Ti5Cu7 (P-3m1)

Ti5Cu7 was modelled from Ti5Co7 (P-3m1; itself a constructed crystal) by replacing Co by Cu.

PBEsol: plane-wave DFT (VASP), gave the structure
SevenNet-l3i5: machine-learned potential, relaxed for itself
r2SCAN: meta-GGA DFT (VASP), at the PBEsol geometry

Computing times, on virtual CPUs of a shared Intel Xeon server
Method | k-points | One run
PBEsol (VASP) | 8×8×4 | 4.5 min on 8 CPUs
r2SCAN (VASP) | 8×8×4 | 8.7 min on 12 CPUs
SevenNet-l3i5 | n/a | 1 s on 1 CPU
One run is the wall time to compute the 12-atom cell from scratch, at fixed geometry with those k-points, plus any analysis of its bands, orbitals and charges, which differs between methods.

The density of states is a broadened average over interpolated bands, and can be 20% or more from the value at the Fermi level itself. Bulk Ti5Cu7 was computed with parallel spins. At its relaxed geometry under PBEsol, one antiparallel start ends about 20 meV per magnetic atom higher, and no other order was tried.

The crystal is trigonal (P-3m1). Its primitive cell in extended XYZ format, in Å:
12
Lattice="4.8368 0 0 -2.4184 4.1888 0 0 0 8.0394" pbc="T T T"
Ti 0 0 0
Ti 0 2.793 0.241
Ti 2.418 1.396 7.798
Ti 0 2.793 3.366
Ti 2.418 1.396 4.674
Cu 0 0 4.02
Cu -1.182 3.475 5.959
Cu 3.601 0.714 2.08
Cu 0 1.427 5.959
Cu 2.418 2.762 2.08
Cu 1.182 3.475 5.959
Cu 1.236 0.714 2.08

Property | PBEsol | SevenNet-l3i5 | r2SCAN
Formation energy (eV/atom) | −0.034 | −0.072 | n/a
Spin moment per atom (μB) | 0.12 | n/a | 0.26
Volume per atom (Å³) | 13.57 | 13.98 | n/a
Bulk modulus (GPa) | n/a | 146 | n/a
Density of states within 0.4 eV of E_F (states/eV per atom) | 1.09 | n/a | 0.89

It has no band gap in PBEsol, and the states at the Fermi level are mainly Ti d. r2SCAN-L in the program VASP has no result, as it failed a test of convergence.

At 0 K, SevenNet-l3i5 finds no imaginary vibration in a supercell of 48 atoms.